Relaxed point defects in TiSi11N16 (Pm)

Each is one defect in a periodic cell, named by the atoms that it adds and removes. Nearby atoms may have rearranged, and its site needn't be the most stable one. Unless it was free, the lattice is the bulk crystal's, which may come from another functional.

Ti in place of one N atom (N63Si44Ti5, charge +4, atomic moments summing to 0.9 μB), loosely relaxed in r2SCAN:
112
Lattice="3.84 5.8509 -6.6107 3.84 -5.8509 -6.6107 -11.6 0 -6.6107" pbc="T T T"
Si -3.65 0.006 -17.215
N -3.735 0.01 -15.49
N -0.981 -0.001 -15.434
N 3.8 -0.005 -15.405
N -6.537 -1.413 -15.29
Ti -5.495 0.054 -14.905
Ti -5.502 2.875 -14.868
Ti -5.518 -2.907 -14.797
Si 2.189 -0.007 -14.782
Si -2.396 -2.925 -14.408
Si -2.368 0.002 -14.407
Si 5.162 0.01 -14.351
Si -2.374 2.931 -14.407
N -2.4 -1.455 -13.464
N -2.404 1.465 -13.458
N -5.367 0.032 -12.996
N 2.325 -0.013 -13.037
N -5.307 2.914 -12.983
N -5.26 -2.92 -12.932
Si 2.442 1.462 -12.202
Si 2.376 -1.467 -12.07
Si -5.228 -4.382 -12.019
Si -5.255 -1.456 -12.043
Si -5.174 1.471 -12.045
Si -5.24 4.393 -12.037
Si -2.237 -4.385 -11.722
Si -2.235 -1.458 -11.732
Si -2.222 1.465 -11.726
Si -2.228 4.389 -11.73
Si 5.389 -1.444 -11.632
Si 5.41 1.462 -11.643
N -1.405 -2.914 -11.257
N -1.359 0.021 -11.278
N -6.797 1.466 -11.272
N -1.356 2.908 -11.275
N -6.729 -4.384 -11.122
N -6.741 -1.461 -11.132
N -3.839 -1.418 -11.051
N 6.232 0.013 -11.098
N 3.763 1.459 -11.055
N -6.734 4.391 -11.137
N -3.825 -4.383 -11.022
N 1.011 -1.462 -10.988
N 3.764 -1.443 -11.018
N -3.816 1.461 -11.022
N -3.828 4.355 -11.042
N 1.218 1.462 -10.795
Si -7.497 -2.929 -10.597
Si -7.503 -0.018 -10.569
Si -7.504 2.949 -10.583
Si 0.165 -2.931 -10.521
Si 0.165 -0.044 -10.491
Si 0.167 2.97 -10.487
Si 2.752 1.46 -9.711
Si -4.028 -4.385 -9.313
Si -4.041 -1.453 -9.326
Si 3.489 -1.466 -9.315
Si -4.032 1.465 -9.294
Si -4.035 4.383 -9.321
N -7.585 -2.932 -8.874
N -7.586 0.015 -8.881
N -7.586 2.92 -8.892
N -4.826 -2.92 -8.825
N -0.041 -2.917 -8.794
N 2.702 -2.917 -8.786
N -4.843 0.007 -8.831
N -0.052 0.006 -8.774
N -4.841 2.924 -8.831
N -0.044 2.917 -8.769
N -10.371 -1.508 -8.676
N 2.725 0.053 -8.693
N -10.35 1.465 -8.727
N 2.737 2.86 -8.686
N -2.452 -4.387 -8.602
N -2.462 -1.452 -8.613
N -2.457 1.464 -8.584
N -2.456 4.378 -8.609
Si -1.653 -2.916 -8.172
Ti -9.359 -0.014 -8.179
Si -1.673 -0.001 -8.124
Si -1.668 2.926 -8.123
Si -6.233 0.007 -7.792
Si 1.321 -2.941 -7.739
Si 1.257 -0.054 -7.692
Si 1.27 2.968 -7.687
N -6.233 -1.463 -6.851
N 1.382 -4.391 -6.764
N 1.38 -1.489 -6.754
Ti 3.703 1.353 -6.752
N -6.234 1.468 -6.846
N 1.381 4.409 -6.755
N 1.493 1.452 -6.744
N -1.516 -2.913 -6.426
N -1.468 -0.001 -6.396
N -1.465 2.923 -6.396
N -9.093 0.006 -6.316
Si -1.464 -1.459 -5.457
Si -1.494 1.462 -5.456
Si 1.548 -1.485 -5.019
Si 1.502 1.46 -4.936
N 2.451 2.912 -4.653
N -5.242 -0.004 -4.647
N 2.454 0.009 -4.647
N 2.391 -2.941 -4.49
N -2.828 -1.462 -4.375
N -0.076 -1.488 -4.404
N -2.862 1.464 -4.407
N -0.105 1.46 -4.406
Si -3.673 0.009 -3.91
Si -0.346 -1.468 -2.698
Si -0.365 1.46 -2.69
N -1.136 -0.014 -2.174

Ti in place of one N atom (N63Si44Ti5, charge +6, atomic moments summing to 0.9 μB), loosely relaxed in r2SCAN:
112
Lattice="3.84 5.8509 -6.6107 3.84 -5.8509 -6.6107 -11.6 0 -6.6107" pbc="T T T"
Si -3.627 0.002 -17.2
Ti 3.042 -0.016 -15.799
N -3.639 0.003 -15.487
N -6.536 -1.442 -15.281
N -6.536 1.448 -15.281
N -0.753 0.001 -15.112
Ti -5.52 -2.924 -14.809
Ti -5.466 0.002 -14.806
Ti -5.519 2.929 -14.809
Si -2.419 -2.912 -14.391
Si -2.418 2.916 -14.392
Si -2.436 0.002 -14.296
Si 0.927 0.001 -14.247
Si 5.794 0.004 -13.951
N -2.371 -1.473 -13.405
N -2.371 1.477 -13.405
N 2.056 0 -12.951
N -5.209 -2.921 -12.941
N -5.192 0.001 -12.936
N -5.209 2.923 -12.941
Si -5.27 -4.389 -12.073
Si -5.271 4.391 -12.074
Si -5.236 -1.463 -12.027
Si 2.337 -1.466 -11.984
Si -5.236 1.465 -12.028
Si 2.338 1.467 -11.984
Si -2.287 -4.351 -11.761
Si -2.287 4.353 -11.762
Si -2.265 -1.461 -11.672
Si -2.266 1.462 -11.672
Si 5.408 -1.479 -11.534
Si 5.408 1.484 -11.534
N -1.451 -2.946 -11.204
N -1.419 0.001 -11.219
N 6.282 0.003 -11.155
N -1.451 2.947 -11.205
N -6.706 -4.383 -11.111
N -6.716 -1.464 -11.13
N -6.716 1.468 -11.13
N -6.706 4.387 -11.111
N -3.847 -4.44 -11.037
N -3.843 -1.476 -10.987
N 3.751 -1.434 -11.02
N 3.751 1.436 -11.02
N -3.843 1.476 -10.987
N -3.848 4.44 -11.037
N 0.94 -1.486 -10.947
N 0.94 1.489 -10.947
Si -7.486 -2.914 -10.59
Si -7.492 0.002 -10.636
Si -7.486 2.918 -10.59
Si 0.138 -2.968 -10.548
Si 0.134 0.002 -10.466
Si 0.138 2.97 -10.55
Si -4.063 -4.316 -9.379
Si -4.065 4.317 -9.38
Si -4.028 -1.463 -9.288
Si 3.481 -1.444 -9.296
Si 3.481 1.449 -9.296
Si -4.029 1.464 -9.289
N -7.571 -2.934 -8.875
N 2.664 -2.927 -8.859
N -7.568 0.003 -8.917
N -7.572 2.939 -8.874
N 2.663 2.931 -8.86
N -0.048 -3.29 -8.807
N -4.812 -2.93 -8.768
N 2.665 0.002 -8.8
N -4.814 2.931 -8.769
N -0.051 3.3 -8.808
N -4.763 0.001 -8.726
N -0.077 0.004 -8.734
N -2.448 -4.467 -8.604
N -10.415 -1.454 -8.637
N -2.421 -1.51 -8.588
N -10.415 1.458 -8.636
N -2.422 1.51 -8.588
N -2.452 4.465 -8.602
Ti -9.346 0.002 -8.224
Si -1.69 0 -8.16
Si -1.628 -2.975 -8.117
Si -1.631 2.974 -8.115
Si -6.252 0.002 -7.826
Si 1.363 -2.972 -7.744
Si 1.331 0.003 -7.731
Si 1.363 2.979 -7.744
N -6.217 -1.455 -6.853
N -6.216 1.458 -6.853
N 1.311 -1.493 -6.811
N 1.312 1.5 -6.811
N 1.495 -4.378 -6.704
N 1.495 4.385 -6.704
N -1.455 -2.993 -6.411
N -9.079 0.001 -6.351
N -1.455 2.994 -6.411
N -1.786 0.001 -6.34
Si -1.365 -1.553 -5.475
Si -1.366 1.554 -5.474
Si -3.412 0.001 -5.153
Si 1.606 -1.464 -5.066
Si 1.606 1.47 -5.066
N -5.147 0.001 -4.717
N -2.863 -1.496 -4.57
N 2.442 0.003 -4.637
N -2.863 1.499 -4.57
N 2.426 -2.909 -4.529
N 2.426 2.915 -4.529
N -0.033 -1.452 -4.446
N -0.033 1.454 -4.446
Si -0.335 -1.489 -2.748
Si -0.334 1.493 -2.748
N -1.181 0.002 -2.238

Ti in place of one N atom (N63Si44Ti5, charge -2, atomic moments summing to 0.7 μB), loosely relaxed in r2SCAN:
112
Lattice="3.84 5.8509 -6.6107 3.84 -5.8509 -6.6107 -11.6 0 -6.6107" pbc="T T T"
Si -3.66 0 -17.185
N -3.705 -0.001 -15.492
N -0.97 -0.001 -15.37
N 3.776 0.003 -15.409
Ti -5.568 0.197 -14.971
Ti -5.585 2.718 -14.983
Ti -5.55 -2.939 -14.776
Si 2.189 0.004 -14.735
Si -2.442 -2.925 -14.397
Si -2.424 0.002 -14.401
Si 5.17 0.013 -14.372
Si -2.43 2.926 -14.402
N -2.407 -1.46 -13.434
Ti -7.269 1.437 -13.383
N -2.406 1.464 -13.426
N 2.352 0.006 -13.007
N -5.243 -2.926 -12.88
N -5.338 0.04 -12.936
N -5.343 2.872 -12.942
Si 2.377 -1.463 -12.074
Si -5.26 -4.399 -12.018
Si -5.274 -1.44 -12.047
Si -5.164 1.46 -11.999
Si 2.395 1.464 -12.046
Si -5.277 4.349 -12.046
Si -2.272 -4.389 -11.699
Si -2.271 -1.461 -11.704
Si 5.397 -1.466 -11.667
Si -2.23 1.465 -11.701
Si -2.272 4.385 -11.703
Si 5.421 1.462 -11.63
N -1.434 -2.922 -11.233
N -1.415 -0.004 -11.239
N 6.265 -0.018 -11.189
N -1.411 2.931 -11.239
N -6.748 -4.389 -11.125
N -6.746 -1.458 -11.121
N 3.766 -1.473 -11.062
N -6.751 1.459 -11.139
N -6.744 4.377 -11.111
N -3.847 -4.389 -10.984
N 0.967 -1.465 -11.046
N -3.858 -1.435 -11.004
N -3.804 1.459 -10.964
N 0.967 1.462 -11.05
N 3.794 1.465 -11.023
N -3.858 4.348 -11.004
Si -7.502 -2.928 -10.57
Si -7.518 -0.01 -10.563
Si -7.521 2.93 -10.561
Si 0.155 -2.922 -10.528
Si 0.173 0.002 -10.533
Si 0.177 2.927 -10.527
Si -4.039 -4.386 -9.276
Si -4.044 -1.462 -9.289
Si 3.495 -1.464 -9.339
Si -4.038 1.462 -9.256
Si 3.625 1.492 -9.265
Si -4.048 4.386 -9.291
N -7.553 -2.916 -8.881
N 2.644 -2.922 -8.876
N -7.556 0.01 -8.884
N 2.669 0.001 -8.862
N -7.577 2.914 -8.88
N 2.601 2.939 -8.925
N -4.812 -2.923 -8.758
N -0.055 -2.925 -8.799
N -4.819 0 -8.76
N -0.052 0.009 -8.803
N -4.832 2.924 -8.769
N -0.069 2.925 -8.8
N 5.027 -1.432 -8.676
N -2.455 -4.386 -8.577
N -2.454 -1.464 -8.591
N -2.457 1.464 -8.57
N -2.465 4.391 -8.581
Ti -9.367 -0.032 -8.168
Si -1.644 -2.927 -8.126
Si -1.644 -0.002 -8.14
Si -1.654 2.931 -8.136
Si 1.337 -2.926 -7.759
Si -6.271 0.001 -7.783
Si 1.344 -0.007 -7.779
Si 1.329 2.941 -7.785
N 1.398 -4.383 -6.783
N -6.249 -1.464 -6.822
N 1.389 -1.46 -6.801
N -6.243 1.464 -6.82
N 1.482 1.468 -6.81
N 1.387 4.394 -6.806
N -1.489 -2.928 -6.397
N -1.502 0 -6.416
N -1.502 2.929 -6.413
N -9.079 -0.019 -6.263
Si -1.466 -1.458 -5.466
Si -1.49 1.464 -5.479
Si 1.552 -1.458 -5.048
Si 1.541 1.467 -5.034
N 2.415 -2.909 -4.564
N -5.275 -0.002 -4.623
N 2.417 0.007 -4.597
N 2.426 2.92 -4.613
N -0.079 -1.443 -4.454
N -0.095 1.464 -4.476
N -2.879 -1.455 -4.441
N -2.892 1.465 -4.446
Si -3.686 0.001 -3.917
Si -0.374 1.465 -2.753
Si -0.374 -1.452 -2.731
N -1.217 0.018 -2.282
N 1.16 1.457 -2.112
N 1.125 -1.519 -2.024

Si in place of one N atom (N63Si45Ti4, charge +1), loosely relaxed in r2SCAN:
112
Lattice="3.84 5.8509 -6.6107 3.84 -5.8509 -6.6107 -11.6 0 -6.6107" pbc="T T T"
Si -3.735 -0.002 -17.174
N -3.852 0.029 -15.469
N -1.029 -0.034 -15.394
N -6.619 4.2 -14.99
Ti -5.686 0.4 -14.876
Ti -5.559 -2.729 -14.804
Si 2.234 -0.04 -14.763
Si -2.45 -2.965 -14.396
Si -2.487 -0.045 -14.412
Si 5.198 -0.018 -14.399
Si -2.254 2.79 -14.411
Si -6.736 2.662 -14.06
N -2.456 -1.501 -13.456
N -2.389 1.398 -13.426
N 2.373 -0.032 -13.04
N -5.279 -2.923 -12.931
N -5.288 0.041 -12.948
N -5.354 2.966 -12.83
Si 2.38 -1.494 -12.098
Si -5.265 -1.432 -12.055
Si 2.377 1.434 -12.103
Si -5.25 -4.399 -12.049
Si -5.267 1.426 -11.957
Si -5.312 4.415 -11.868
Si -2.259 -4.431 -11.727
Si -2.269 -1.499 -11.722
Si 5.39 -1.472 -11.695
Si -2.256 1.411 -11.688
Si 5.4 1.455 -11.724
Si -2.29 4.335 -11.682
N -1.431 -2.968 -11.28
N -1.426 2.892 -11.268
N -6.743 -4.443 -11.169
N -1.431 -0.048 -11.245
N 6.234 0.002 -11.211
N -6.746 -1.474 -11.12
N 0.967 -1.495 -11.078
N 3.774 -1.488 -11.07
N 0.96 1.428 -11.092
N 3.788 1.455 -11.106
N -3.852 -4.438 -11.027
N -3.864 -1.473 -11.023
N -6.742 1.424 -11.017
N -3.849 1.45 -10.98
N -6.789 4.38 -11.029
N -3.865 4.373 -10.958
Si -7.507 -2.972 -10.679
Si 0.164 -2.955 -10.563
Si -7.556 -0.045 -10.564
Si 0.172 -0.033 -10.553
Si -7.563 2.893 -10.557
Si 0.179 2.889 -10.559
Si 3.472 -1.431 -9.363
Si 3.597 1.393 -9.379
Si -4.008 -4.458 -9.305
Si -4.014 -1.484 -9.312
Si -4.045 1.434 -9.26
Si -4.046 4.353 -9.231
N -7.416 -3.072 -8.951
N 2.648 -2.896 -8.891
N 2.634 0.008 -8.901
N -7.628 2.865 -8.856
N 2.682 2.875 -8.9
N -4.721 -2.97 -8.77
N -0.056 -2.947 -8.838
N -7.702 -0.174 -8.815
N -4.862 -0.047 -8.778
N -0.052 -0.02 -8.827
N -4.844 2.888 -8.752
N -0.043 2.892 -8.833
N -0.022 5.814 -8.842
N -2.43 -4.441 -8.621
N -2.448 -1.487 -8.612
N 5.007 -1.245 -8.639
N -2.462 1.427 -8.584
N -2.447 4.357 -8.595
Si -1.639 -2.957 -8.158
Si -1.63 -0.034 -8.151
Ti -9.615 0.106 -8.193
Si -1.63 2.891 -8.15
Ti -8.416 -2.016 -7.902
Si 1.32 -2.925 -7.791
Si -6.284 -0.038 -7.799
Si 1.327 -0.003 -7.787
Si 1.342 2.895 -7.789
N -6.396 -1.564 -6.862
N 1.412 -4.396 -6.85
N 1.393 -1.466 -6.82
N -6.294 1.408 -6.848
N 1.401 1.447 -6.812
N 1.421 4.368 -6.832
N -1.472 -2.95 -6.43
N -1.469 -0.039 -6.423
N -1.48 2.895 -6.429
N -9.127 -0.066 -6.337
Si -1.436 -1.496 -5.475
Si -1.469 1.432 -5.501
Si 1.574 -1.483 -5.09
Si 1.543 1.457 -5.075
N -5.26 -0.056 -4.692
N 2.434 -2.943 -4.625
N 2.404 2.917 -4.589
N -2.849 -1.5 -4.453
N 2.38 -0.013 -4.535
N -2.869 1.427 -4.46
N -0.082 1.444 -4.473
N -0.028 -1.487 -4.427
Si -3.666 -0.042 -3.96
Si -0.4 1.506 -2.787
Si -0.348 -1.51 -2.734
N -1.094 -0.008 -2.234
N 1.158 1.654 -2.1

Si in place of one N atom (N63Si45Ti4, charge +3), loosely relaxed in r2SCAN:
112
Lattice="3.84 5.8509 -6.6107 3.84 -5.8509 -6.6107 -11.6 0 -6.6107" pbc="T T T"
Si -3.597 0.018 -17.294
N -3.506 0.077 -15.588
N -3.832 -2.77 -15.481
N -0.875 0.016 -15.405
Ti -5.154 -0.093 -14.866
Ti -5.623 -2.881 -14.791
Si 2.198 0.003 -14.805
Ti -5.558 2.748 -14.828
Si -2.423 -2.876 -14.418
Si -2.253 0.039 -14.4
Si 5.174 -0.004 -14.359
Si -2.404 2.948 -14.419
N -2.375 -1.418 -13.461
N -2.363 1.49 -13.457
N 2.326 -0.01 -13.058
N -5.24 -2.903 -12.961
N -5.22 0.015 -12.961
N -5.244 2.905 -12.982
Si 2.434 1.468 -12.226
Si -5.215 -4.382 -12.064
Si 2.38 -1.462 -12.091
Si -5.217 4.383 -12.072
Si -5.22 -1.458 -12.019
Si -5.213 1.48 -12.013
Si -2.23 -4.362 -11.742
Si -2.219 -1.439 -11.726
Si -2.223 1.488 -11.723
Si -2.221 4.407 -11.744
Si 5.412 -1.458 -11.642
Si 5.414 1.457 -11.639
N -1.386 -2.899 -11.266
N -1.352 0.036 -11.286
N -1.355 2.932 -11.275
N -6.728 -4.351 -11.195
N -6.727 4.381 -11.192
N -6.731 -1.445 -11.14
N 6.254 0.002 -11.075
N 3.756 1.449 -11.082
N -6.715 1.485 -11.107
N -3.816 4.376 -11.051
N -3.821 -4.365 -11.046
N -3.812 -1.433 -11.029
N 1.027 -1.449 -10.99
N 3.778 -1.436 -11.036
N -3.808 1.477 -11.02
N 1.191 1.47 -10.844
Si -7.51 -2.912 -10.604
Si -7.511 0.018 -10.593
Si -7.519 2.95 -10.604
Si 0.185 -2.922 -10.526
Si 0.169 -0.028 -10.498
Si 0.172 2.987 -10.489
Si 2.725 1.495 -9.752
Si 3.408 -1.482 -9.374
Si -4.002 -4.358 -9.332
Si -4.043 -1.442 -9.311
Si -4.046 1.483 -9.302
Si -4.009 4.387 -9.335
N -7.626 -2.922 -8.876
N -7.579 0.047 -8.888
N -0.03 -5.844 -8.808
N -4.844 -2.912 -8.842
N -0.029 -2.901 -8.798
N 2.681 -2.94 -8.82
N -4.831 0.02 -8.814
N -0.081 0.012 -8.791
N 2.628 0.033 -8.79
N -0.04 2.925 -8.776
N 2.658 2.9 -8.803
N -4.863 2.951 -8.84
N -10.381 -1.586 -8.664
N -10.386 1.45 -8.656
N -2.425 -4.363 -8.63
N -2.464 -1.446 -8.607
N -2.471 1.482 -8.584
N -2.432 4.378 -8.631
N 4.848 -1.213 -8.42
Si -1.637 -2.899 -8.18
Ti -9.357 -0.066 -8.228
Si -1.689 0.016 -8.127
Si -1.649 2.93 -8.13
Si -6.242 0.032 -7.805
Si 1.327 -2.934 -7.733
Si 1.203 -0.006 -7.667
Si 1.299 2.938 -7.687
Si 4.128 0.255 -7.408
N -6.234 -1.442 -6.863
N -6.251 1.506 -6.867
N 1.389 -4.399 -6.768
N 1.397 -1.469 -6.761
N 1.4 4.402 -6.761
N 1.353 1.463 -6.749
N -1.507 -2.901 -6.439
N -9.073 0.002 -6.353
N -1.469 0.009 -6.405
N -1.477 2.933 -6.401
Si -1.464 -1.448 -5.465
Si -1.459 1.471 -5.457
Si 1.549 -1.469 -5.006
Si 1.543 1.459 -5.001
N -5.234 0.021 -4.669
N 2.392 -2.941 -4.522
N 2.395 -0.004 -4.521
N 2.391 2.932 -4.534
N -0.083 -1.491 -4.42
N -2.841 -1.445 -4.407
N -2.845 1.476 -4.415
N -0.08 1.462 -4.411
Si -3.663 0.024 -3.928
Si -0.35 -1.49 -2.712
Si -0.367 1.437 -2.713
N -1.135 -0.027 -2.191

Si in place of one N atom (N63Si45Ti4, charge +5), loosely relaxed in r2SCAN:
112
Lattice="3.84 5.8509 -6.6107 3.84 -5.8509 -6.6107 -11.6 0 -6.6107" pbc="T T T"
Si -3.671 0.054 -17.293
N -0.881 0.047 -15.455
N -3.621 0.109 -15.517
N -3.849 -2.745 -15.428
N -6.522 -1.253 -15.128
Ti -5.767 -3.064 -14.908
Si 2.195 0.023 -14.807
Ti -5.591 2.68 -14.83
Si -2.369 -2.92 -14.428
Ti -4.37 -1.021 -14.396
Si 5.151 -0.011 -14.36
Si -2.176 0.164 -14.423
Si -6.775 0.279 -14.364
Si -2.415 2.991 -14.418
N -2.52 -1.353 -13.496
N -2.359 1.535 -13.444
N 2.318 0.007 -13.066
N -5.31 -2.841 -13.021
N -5.514 0.005 -12.988
N -5.312 2.918 -12.973
Si 2.431 1.484 -12.228
Si -5.249 -4.355 -12.071
Si 2.38 -1.446 -12.099
Si -5.282 1.504 -11.997
Si -5.251 4.399 -12.043
Si -5.369 -1.476 -11.926
Si -2.234 -4.344 -11.735
Si -2.267 -1.408 -11.667
Si -2.232 1.516 -11.7
Si 5.4 1.459 -11.677
Si -2.221 4.425 -11.739
Si 5.398 -1.435 -11.649
N -1.402 -2.861 -11.303
N -1.368 0.047 -11.288
N -1.366 2.949 -11.262
N -6.736 -4.328 -11.157
N 6.26 0.021 -11.181
N -3.841 -4.312 -11.073
N -6.812 -1.443 -11.052
N -6.765 1.506 -11.075
N 3.756 1.454 -11.089
N -6.739 4.412 -11.113
N -3.828 4.38 -11.061
N -3.891 -1.397 -11.043
N 1.024 -1.434 -11.005
N 3.773 -1.421 -11.036
N -3.85 1.46 -11.046
N 1.199 1.471 -10.839
Si -7.57 -2.921 -10.565
Si -7.573 0.041 -10.554
Si -7.55 2.979 -10.589
Si 0.184 -2.898 -10.543
Si 0.185 -0.016 -10.498
Si 0.181 2.998 -10.483
Si 2.752 1.488 -9.737
Si -3.989 -4.308 -9.358
Si 3.493 -1.47 -9.362
Si -3.991 4.405 -9.354
Si -4.046 -1.415 -9.29
Si -4.033 1.48 -9.307
N -7.615 0.095 -8.851
N -0.045 -5.838 -8.815
N -7.648 -2.942 -8.844
N -4.852 -2.885 -8.836
N -0.013 -2.885 -8.818
N 2.762 -2.924 -8.783
N -4.846 0.04 -8.808
N -0.016 0.026 -8.783
N -0.045 2.936 -8.778
N 2.64 2.897 -8.812
N -4.847 2.969 -8.837
N -2.425 -4.34 -8.656
N -10.395 -1.67 -8.667
N -2.441 -1.423 -8.657
N 2.789 0.044 -8.701
N -2.453 1.49 -8.623
N -2.443 4.399 -8.633
Si -1.62 -2.882 -8.19
Ti -9.373 -0.169 -8.194
Si -1.643 0.031 -8.144
Si -1.647 2.949 -8.14
Si -6.251 0.045 -7.796
Si 1.343 -2.922 -7.743
Si 1.294 -0.001 -7.654
Si 1.296 2.938 -7.692
N -6.252 -1.416 -6.859
N -6.253 1.519 -6.86
N 1.375 -4.388 -6.796
N 1.418 -1.473 -6.76
N 1.391 4.392 -6.761
N 1.4 1.475 -6.743
N -1.516 -2.887 -6.452
N -1.487 0.021 -6.422
N -1.493 2.948 -6.415
N -9.118 0.013 -6.332
Si -1.476 -1.434 -5.479
Si -1.483 1.484 -5.486
Si 1.533 -1.473 -5.015
Si 1.519 1.461 -5.006
N -5.25 0.044 -4.667
N 2.366 -2.949 -4.509
N 2.382 0.001 -4.54
N -0.093 -1.48 -4.428
N -2.855 -1.432 -4.423
N -2.853 1.493 -4.418
N -0.105 1.469 -4.436
N 2.348 2.94 -4.443
Si -3.668 0.035 -3.927
Si -0.442 1.398 -2.761
Si -0.378 -1.513 -2.728
N -1.176 -0.057 -2.213
N 1.137 1.276 -2.073

Si in place of one N atom (N63Si45Ti4, charge -1, atomic moments summing to 1.3 μB), loosely relaxed in r2SCAN:
112
Lattice="3.84 5.8509 -6.6107 3.84 -5.8509 -6.6107 -11.6 0 -6.6107" pbc="T T T"
Si -3.689 0.004 -17.177
N -3.789 0.004 -15.475
N -1.011 0.001 -15.377
N 3.784 0.003 -15.425
Ti -5.55 -2.861 -14.807
Si 2.197 0.004 -14.742
Ti -5.607 0.173 -14.731
Ti -5.61 2.748 -14.733
Si -2.437 -2.928 -14.404
Si -2.461 0 -14.398
Si 5.17 0 -14.384
Si -2.462 2.926 -14.398
N -2.423 -1.47 -13.441
Si -7.368 1.457 -13.428
N -2.423 1.463 -13.433
N 2.365 0.003 -13.015
N -5.248 -2.931 -12.92
N -5.106 -0.035 -12.868
N -5.107 2.958 -12.869
Si 2.38 -1.464 -12.081
Si 2.39 1.462 -12.063
Si -5.262 -4.389 -12.017
Si -5.222 -1.485 -11.995
Si -5.129 1.462 -12.03
Si -5.222 4.409 -11.996
Si -2.271 -4.388 -11.706
Si -2.259 -1.468 -11.707
Si 5.397 -1.458 -11.682
Si -2.232 1.463 -11.705
Si 5.416 1.463 -11.691
Si -2.259 4.394 -11.707
N -1.421 -2.931 -11.254
N -1.413 -0.008 -11.259
N -1.413 2.934 -11.259
N 6.261 0.001 -11.216
N -6.741 1.462 -11.227
N -6.741 -4.388 -11.102
N -6.73 -1.47 -11.115
N 0.974 -1.467 -11.054
N 3.774 -1.47 -11.062
N 0.965 1.463 -11.064
N 3.802 1.462 -11.055
N -6.731 4.396 -11.116
N -3.856 -4.389 -10.992
N -3.829 -1.493 -10.967
N -3.795 1.462 -10.954
N -3.829 4.416 -10.968
Si -7.529 -2.929 -10.566
Si -7.524 -0.019 -10.604
Si -7.524 2.944 -10.605
Si 0.165 -2.927 -10.542
Si 0.172 -0.002 -10.544
Si 0.172 2.928 -10.544
Si 3.468 -1.45 -9.354
Si -4.059 -4.388 -9.275
Si -4.046 -1.471 -9.262
Si -4.033 1.462 -9.256
Si 3.57 1.464 -9.319
Si -4.046 4.396 -9.262
N -7.631 -2.929 -8.863
N 2.67 -2.926 -8.86
N -7.589 0.023 -8.904
N 2.618 0.004 -8.915
N -7.589 2.904 -8.904
N 2.617 2.922 -8.915
N -4.852 -2.926 -8.767
N -0.055 -2.926 -8.814
N -4.837 0.002 -8.774
N -0.072 -0.007 -8.823
N -4.837 2.924 -8.774
N -0.072 2.935 -8.824
N 5.006 -1.395 -8.651
N -2.468 -4.388 -8.581
N -2.466 -1.466 -8.561
N -10.387 1.462 -8.638
N -2.461 1.463 -8.557
N -2.466 4.391 -8.562
Ti -9.391 -0.065 -8.197
Si -1.643 -2.93 -8.131
Si -1.647 -0.002 -8.128
Si -1.647 2.928 -8.128
Si 1.33 -2.923 -7.772
Si -6.278 0.003 -7.793
Si 1.308 0.004 -7.786
Si 1.308 2.924 -7.786
N 1.394 -4.387 -6.819
N -6.264 -1.454 -6.831
N 1.389 -1.457 -6.816
N -6.268 1.463 -6.832
N 1.284 1.464 -6.815
N 1.389 4.385 -6.816
N -1.474 -2.929 -6.404
N -1.485 -0.001 -6.405
N -1.486 2.925 -6.405
N -9.088 0.004 -6.31
Si -1.46 -1.463 -5.47
Si -1.457 1.462 -5.465
Si 1.557 -1.467 -5.071
Si 1.543 1.463 -5.074
N 2.42 -2.926 -4.604
N -5.261 0.006 -4.644
N 2.404 0.002 -4.585
N 2.404 2.925 -4.586
N -0.066 -1.458 -4.451
N -2.867 -1.458 -4.443
N -2.866 1.463 -4.438
N -0.067 1.462 -4.431
Si -3.675 0.002 -3.932
Si -0.372 -1.476 -2.744
Si -0.35 1.463 -2.724
N -1.17 0.001 -2.249
N 1.166 -1.531 -2.039
